Relaxed structures: Cmcm YGe(010) on R-3m CdCl2(0001)

3 cells of YGe(010) on 4 of CdCl2(0001), with [001] along [1-210]; the film is strained by +3.7% and −2.6% in the plane and −0.1% along its normal. The learned potential PET-MAD placed the film on the substrate, for up to three pairs of terminations. DFT then relaxed up to 6 Å on each side of the interface, with the rest of the substrate held and the rest of the film rigid, and the same atoms of each slab alone.

The interface (16 Cd, 32 Cl, 18 Ge and 18 Y atoms), relaxed in r2SCAN+rVV10:
84
Lattice="3.8401 0 0 0 13.3026 0 0 0 50.4" pbc="T T F"
Cl 1.917 1.107 6.878
Cl 3.837 4.432 6.878
Cl 1.917 7.758 6.878
Cl 3.837 11.084 6.878
Cd 3.838 -0.001 8.321
Cd 1.918 3.325 8.321
Cd 3.838 6.651 8.321
Cd 1.918 9.976 8.321
Cl 3.838 2.217 9.757
Cl 1.918 5.542 9.757
Cl 3.838 8.868 9.757
Cl 1.918 12.194 9.757
Cl 0 0 12.719
Cl 1.92 3.326 12.719
Cl 0 6.651 12.719
Cl 1.92 9.977 12.719
Cd 0 2.217 14.158
Cd 1.92 5.543 14.158
Cd 0 8.868 14.158
Cd 1.92 12.194 14.158
Cl 1.92 1.109 15.598
Cl 0 4.434 15.598
Cl 1.92 7.76 15.598
Cl 0 11.085 15.598
Cl 0 2.217 18.511
Cl 1.92 5.543 18.511
Cl 0 8.868 18.511
Cl 1.92 12.194 18.511
Cd 1.92 1.109 19.95
Cd 0 4.434 19.95
Cd 1.92 7.76 19.95
Cd 0 11.085 19.95
Cl 0 0 21.39
Cl 1.92 3.326 21.39
Cl 0 6.651 21.39
Cl 1.92 9.977 21.39
Cl 1.919 1.091 24.096
Cl 0 4.588 24.099
Cl 1.921 7.807 24.573
Cl 0.002 10.941 25.297
Cd 1.92 3.383 25.354
Cd 3.838 0.064 25.544
Cd 0.001 6.673 25.695
Cl 3.84 2.485 26.866
Cl 1.923 5.229 27.276
Cl 1.919 0.003 27.431
Cd 1.926 10.426 27.477
Cl 0.006 7.991 27.884
Y 1.927 3.933 29.88
Y 1.927 8.366 29.867
Y 1.927 12.671 30.014
Ge 0.007 1.669 30.589
Ge 0.007 6.087 30.685
Ge 0.007 10.519 30.713
Ge 1.927 1.625 32.365
Ge 1.927 6.036 32.422
Ge 1.927 10.486 32.441
Y 0.007 3.835 32.975
Y 0.007 8.262 32.995
Y 0.007 12.733 33.01
Y 1.927 1.621 35.371
Y 1.927 6.055 35.371
Y 1.927 10.489 35.371
Ge 0.008 3.838 35.944
Ge 0.008 8.272 35.944
Ge 0.008 12.706 35.944
Ge 1.928 3.838 37.753
Ge 1.928 8.272 37.753
Ge 1.928 12.707 37.753
Y 0.007 1.621 38.326
Y 0.007 6.055 38.326
Y 0.007 10.489 38.326
Y 1.924 3.839 40.695
Y 1.924 8.273 40.695
Y 1.924 12.707 40.695
Ge 0.002 1.623 41.29
Ge 0.002 6.057 41.29
Ge 0.002 10.491 41.29
Ge 1.921 1.627 43.125
Ge 1.921 6.061 43.125
Ge 1.921 10.496 43.125
Y 3.84 3.846 43.539
Y 3.84 8.281 43.539
Y 3.84 12.715 43.539

The strained slab of Cmcm YGe(010) alone (18 Ge and 18 Y atoms), relaxed in r2SCAN+rVV10:
36
Lattice="3.8401 0 0 0 13.3026 0 0 0 26.88" pbc="T T F"
Y 1.929 4.017 6.739
Y 1.929 8.451 6.739
Y 1.929 12.885 6.739
Ge 0.009 1.8 7.143
Ge 0.009 6.234 7.142
Ge 0.008 10.668 7.142
Ge 1.929 1.798 9.008
Ge 1.929 6.233 9.008
Ge 1.929 10.667 9.008
Y 0.009 4.015 9.576
Y 0.009 8.45 9.576
Y 0.009 12.884 9.576
Y 1.931 1.796 11.965
Y 1.931 6.231 11.965
Y 1.931 10.665 11.965
Ge 0.011 4.013 12.538
Ge 0.011 8.448 12.538
Ge 0.011 12.882 12.538
Ge 1.931 4.014 14.347
Ge 1.931 8.448 14.347
Ge 1.931 12.882 14.347
Y 0.011 1.797 14.92
Y 0.011 6.231 14.92
Y 0.011 10.665 14.92
Y 1.927 4.014 17.289
Y 1.927 8.449 17.289
Y 1.927 12.883 17.289
Ge 0.005 1.798 17.884
Ge 0.005 6.232 17.884
Ge 0.005 10.667 17.884
Ge 1.924 1.803 19.719
Ge 1.924 6.237 19.719
Ge 1.924 10.671 19.719
Y 0.003 4.022 20.133
Y 0.003 8.456 20.133
Y 0.003 12.89 20.133

The interface (16 Cd, 32 Cl, 18 Ge and 18 Y atoms), relaxed in r2SCAN+rVV10:
84
Lattice="3.8401 0 0 0 13.3026 0 0 0 51.2" pbc="T T F"
Cl 1.917 1.107 6.855
Cl 3.837 4.432 6.855
Cl 1.917 7.758 6.855
Cl 3.837 11.084 6.855
Cd 3.838 -0.001 8.299
Cd 1.918 3.325 8.299
Cd 3.838 6.651 8.299
Cd 1.918 9.976 8.299
Cl 3.838 2.217 9.734
Cl 1.918 5.542 9.734
Cl 3.838 8.868 9.734
Cl 1.918 12.194 9.734
Cl 0 0 12.696
Cl 1.92 3.326 12.696
Cl 0 6.651 12.696
Cl 1.92 9.977 12.696
Cd 0 2.217 14.136
Cd 1.92 5.543 14.136
Cd 0 8.868 14.136
Cd 1.92 12.194 14.136
Cl 1.92 1.109 15.575
Cl 0 4.434 15.575
Cl 1.92 7.76 15.575
Cl 0 11.085 15.575
Cl 0 2.217 18.488
Cl 1.92 5.543 18.488
Cl 0 8.868 18.488
Cl 1.92 12.194 18.488
Cd 1.92 1.109 19.927
Cd 0 4.434 19.927
Cd 1.92 7.76 19.927
Cd 0 11.085 19.927
Cl 0 0 21.367
Cl 1.92 3.326 21.367
Cl 0 6.651 21.367
Cl 1.92 9.977 21.367
Cl 1.942 1.139 24.085
Cl 0.012 10.942 24.26
Cl 0.081 4.551 24.407
Cl 1.923 7.682 24.619
Cd 0.033 13.281 25.449
Cd 1.973 3.272 25.664
Cd 1.889 10.001 25.82
Cd 0.077 6.63 26.114
Cl 0.021 2.098 27.009
Cl 1.97 12.306 26.988
Cl 2.094 5.335 27.404
Cl 3.732 8.976 27.391
Ge 1.07 2.696 30.437
Ge 1.053 7.128 30.45
Ge 1.047 11.558 30.429
Y 2.98 0.476 30.633
Y 2.962 4.919 30.578
Y 2.994 9.328 30.553
Y 1.062 2.697 33.227
Y 1.067 7.129 33.227
Y 1.071 11.553 33.222
Ge 2.986 0.473 33.85
Ge 2.987 9.342 33.85
Ge 2.985 4.912 33.85
Ge 1.066 0.476 35.62
Ge 1.066 4.91 35.62
Ge 1.066 9.344 35.62
Y 2.986 2.693 36.194
Y 2.986 7.127 36.194
Y 2.986 11.561 36.194
Y 1.065 0.475 38.579
Y 1.065 4.909 38.579
Y 1.065 9.344 38.579
Ge 2.986 2.692 39.152
Ge 2.986 7.127 39.152
Ge 2.986 11.561 39.152
Ge 1.065 2.693 40.928
Ge 1.065 7.127 40.928
Ge 1.065 11.561 40.928
Y 2.985 0.474 41.526
Y 2.985 4.908 41.526
Y 2.985 9.342 41.526
Y 1.06 2.692 44.098
Y 1.06 7.126 44.098
Y 1.06 11.56 44.098
Ge 2.98 0.474 44.36
Ge 2.98 4.909 44.36
Ge 2.98 9.343 44.36

The strained slab of Cmcm YGe(010) alone (18 Ge and 18 Y atoms), relaxed in r2SCAN+rVV10:
36
Lattice="3.8401 0 0 0 13.3026 0 0 0 28" pbc="T T F"
Ge 1.072 2.695 7.039
Ge 1.072 7.129 7.039
Ge 1.072 11.563 7.039
Y 2.992 0.478 7.256
Y 2.992 4.912 7.256
Y 2.992 9.347 7.256
Y 1.072 2.695 9.839
Y 1.072 7.129 9.839
Y 1.072 11.563 9.839
Ge 2.993 0.478 10.466
Ge 2.993 4.912 10.466
Ge 2.993 9.346 10.466
Ge 1.073 0.478 12.235
Ge 1.073 4.912 12.235
Ge 1.073 9.346 12.235
Y 2.992 2.695 12.808
Y 2.992 7.129 12.808
Y 2.992 11.563 12.808
Y 1.072 0.477 15.193
Y 1.072 4.912 15.193
Y 1.072 9.346 15.193
Ge 2.993 2.695 15.766
Ge 2.993 7.129 15.766
Ge 2.993 11.563 15.766
Ge 1.071 2.695 17.542
Ge 1.071 7.13 17.542
Ge 1.071 11.564 17.542
Y 2.991 0.476 18.14
Y 2.991 4.911 18.14
Y 2.991 9.345 18.14
Y 1.067 2.694 20.712
Y 1.067 7.128 20.712
Y 1.067 11.563 20.712
Ge 2.987 0.477 20.974
Ge 2.987 4.911 20.974
Ge 2.987 9.345 20.974
